Relaxed crystal structures

Bi4SiSe7 (P-3m1), relaxed in vdW-DF-cx:
{"group": "P-3m1", "cell": {"a": 4.087, "c": 22.316}, "sites": [["Bi", "2d", "1/3", "2/3", 0.1544], ["Bi", "2d", "1/3", "2/3", 0.4127], ["Si", "1a", 0, 0, 0], ["Se", "1b", 0, 0, 0.5], ["Se", "2c", 0, 0, 0.2266], ["Se", "2d", "1/3", "2/3", 0.6594], ["Se", "2d", "1/3", "2/3", 0.9347]]}

Bi3InSe6 (R3m), relaxed in vdW-DF-cx:
{"group": "R3m", "cell": {"a": 4.095, "c": 56.717}, "sites": [["Bi", "3a", 0, 0, 0], ["Bi", "3a", 0, 0, 0.1015], ["Bi", "3a", 0, 0, 0.5034], ["In", "3a", 0, 0, 0.6011], ["Se", "3a", 0, 0, 0.1982], ["Se", "3a", 0, 0, 0.2988], ["Se", "3a", 0, 0, 0.4064], ["Se", "3a", 0, 0, 0.6948], ["Se", "3a", 0, 0, 0.8022], ["Se", "3a", 0, 0, 0.9114]]}

Bi4Te3Se3 (R3m), relaxed in vdW-DF-cx:
{"group": "R3m", "cell": {"a": 4.255, "c": 59.475}, "sites": [["Bi", "3a", 0, 0, 0], ["Bi", "3a", 0, 0, 0.0999], ["Bi", "3a", 0, 0, 0.4959], ["Bi", "3a", 0, 0, 0.6041], ["Te", "3a", 0, 0, 0.1928], ["Te", "3a", 0, 0, 0.6967], ["Te", "3a", 0, 0, 0.9072], ["Se", "3a", 0, 0, 0.3017], ["Se", "3a", 0, 0, 0.4076], ["Se", "3a", 0, 0, 0.7978]]}

Bi2TeSe2 (R-3m), relaxed in vdW-DF-cx:
{"group": "R-3m", "cell": {"a": 4.228, "c": 29.185}, "sites": [["Bi", "6c", 0, 0, 0.4057], ["Te", "3a", 0, 0, 0], ["Se", "6c", 0, 0, 0.2086]]}

Pb3Bi2Se6 (R-3m), relaxed in vdW-DF-cx:
{"group": "R-3m", "cell": {"a": 4.237, "c": 60.482}, "sites": [["Pb", "3a", 0, 0, 0], ["Pb", "6c", 0, 0, 0.2731], ["Bi", "6c", 0, 0, 0.4546], ["Se", "6c", 0, 0, 0.09], ["Se", "6c", 0, 0, 0.187], ["Se", "6c", 0, 0, 0.3633]]}

PbBi2Se4 (R-3m), relaxed in vdW-DF-cx:
{"group": "R-3m", "cell": {"a": 4.188, "c": 39.268}, "sites": [["Pb", "3a", 0, 0, 0], ["Bi", "6c", 0, 0, 0.4289], ["Se", "6c", 0, 0, 0.1348], ["Se", "6c", 0, 0, 0.2864]]}

BiInSe3 (R3m), relaxed in vdW-DF-cx:
{"group": "R3m", "cell": {"a": 4.05, "c": 28.108}, "sites": [["Bi", "3a", 0, 0, 0], ["In", "3a", 0, 0, 0.1997], ["Se", "3a", 0, 0, 0.3906], ["Se", "3a", 0, 0, 0.5955], ["Se", "3a", 0, 0, 0.8189]]}

Bi3SeCl7 (P3m1), relaxed in vdW-DF-cx:
{"group": "P3m1", "cell": {"a": 8.031, "c": 6.167}, "sites": [["Bi", "3d", 0.163, 0.837, 0], ["Se", "1a", 0, 0, 0.2734], ["Cl", "1b", "1/3", "2/3", 0.7239], ["Cl", "3d", 0.4956, 0.5044, 0.2389], ["Cl", "3d", 0.8376, 0.1624, 0.7493]]}
